Relaxed structures: AuBiAs

One point defect at a time was put into AuBiAs: Au-on-Bi antisite; Bi interstitial. The perfect cell has 24 atoms. Its lattice was held, and the atoms relaxed.

A neutral Au-on-Bi antisite in AuBiAs (P213), 24-atom cell, relaxed in r2SCAN:
{"group": "R3", "cell": {"a": 9.348, "c": 22.898}, "sites": [["As", "3a", 0, 0, 0.1878], ["As", "3a", 0, 0, 0.7019], ["As", "9b", 0.0865, 0.4119, 0.1022], ["As", "9b", 0.0941, 0.4149, 0.6018], ["Au", "3a", 0, 0, 0.4889], ["Au", "3a", 0, 0, 0.8112], ["Au", "3a", 0, 0, 0.991], ["Au", "9b", 0.1473, 0.3441, 0.8373], ["Au", "9b", 0.1523, 0.3503, 0.3361], ["Bi", "3a", 0, 0, 0.3092], ["Bi", "9b", 0.082, 0.667, 0.2287], ["Bi", "9b", 0.0824, 0.6673, 0.7304]]}

A neutral Au-on-Bi antisite in AuBiAs (P213), 24-atom cell, relaxed in PBEsol:
{"group": "R3", "cell": {"a": 9.269, "c": 22.704}, "sites": [["As", "3a", 0, 0, 0.187], ["As", "3a", 0, 0, 0.7046], ["As", "9b", 0.087, 0.4115, 0.102], ["As", "9b", 0.0949, 0.4146, 0.6016], ["Au", "3a", 0, 0, 0.4876], ["Au", "3a", 0, 0, 0.8154], ["Au", "3a", 0, 0, 0.9901], ["Au", "9b", 0.1458, 0.3445, 0.8374], ["Au", "9b", 0.1505, 0.3525, 0.3364], ["Bi", "3a", 0, 0, 0.3104], ["Bi", "9b", 0.0843, 0.6724, 0.7296], ["Bi", "9b", 0.0848, 0.6727, 0.2279]]}

A neutral Bi interstitial in AuBiAs (P213), 24-atom cell, relaxed in r2SCAN:
25
Lattice="6.6101 0 6.6101 0 6.6101 6.6101 -6.6101 0 6.6101" pbc="T T T"
Bi -0.828 0.751 4.116
As 2.537 0.835 5.718
As -3.943 0.829 5.851
Au -3.056 3.25 6.437
Au 0.25 0.006 6.657
Au -6.442 0.108 6.698
Bi -0.308 2.673 7.052
Bi -4.838 1.845 8.66
Bi 2.659 2.451 9.044
As -2.329 2.858 9.082
As 0.77 5.73 9.113
Au 0.176 3.336 9.859
Au -3.454 6.489 9.984
Au 3.148 6.307 10.091
Bi -0.81 0.743 10.707
As 4.137 4.049 10.704
As -2.195 4.398 10.908
Bi -5.327 4.552 11.867
Bi 0.898 4.049 12.445
Au -3.152 3.154 13.007
As -0.835 2.511 13.925
Bi 4.142 5.884 13.974
Bi -2.389 5.766 14.065
As 0.815 5.81 15.664
Au -0.229 3.469 16.326

A neutral Bi interstitial in AuBiAs (P213), 24-atom cell, relaxed in PBEsol:
25
Lattice="6.554 0 6.554 0 6.554 6.554 -6.554 0 6.554" pbc="T T T"
Bi -0.856 0.798 4.079
As 2.502 0.809 5.662
As -3.912 0.82 5.776
Au -3.019 3.188 6.417
Au 0.233 0.021 6.577
Au -6.353 0.094 6.678
Bi -0.256 2.686 6.979
Bi -4.807 1.859 8.58
Bi 2.66 2.416 8.961
As -2.285 2.805 9.023
As 0.748 5.662 9.052
Au 0.187 3.285 9.778
Au -3.451 6.393 9.9
Au 3.101 6.271 9.99
Bi -0.824 0.736 10.658
As 4.097 4.042 10.653
As -2.102 4.386 10.861
Bi -5.243 4.553 11.698
Bi 0.9 4.007 12.35
Au -3.154 3.105 12.862
As -0.876 2.463 13.804
Bi 4.127 5.805 13.883
Bi -2.365 5.692 13.956
As 0.781 5.783 15.489
Au -0.26 3.48 16.151
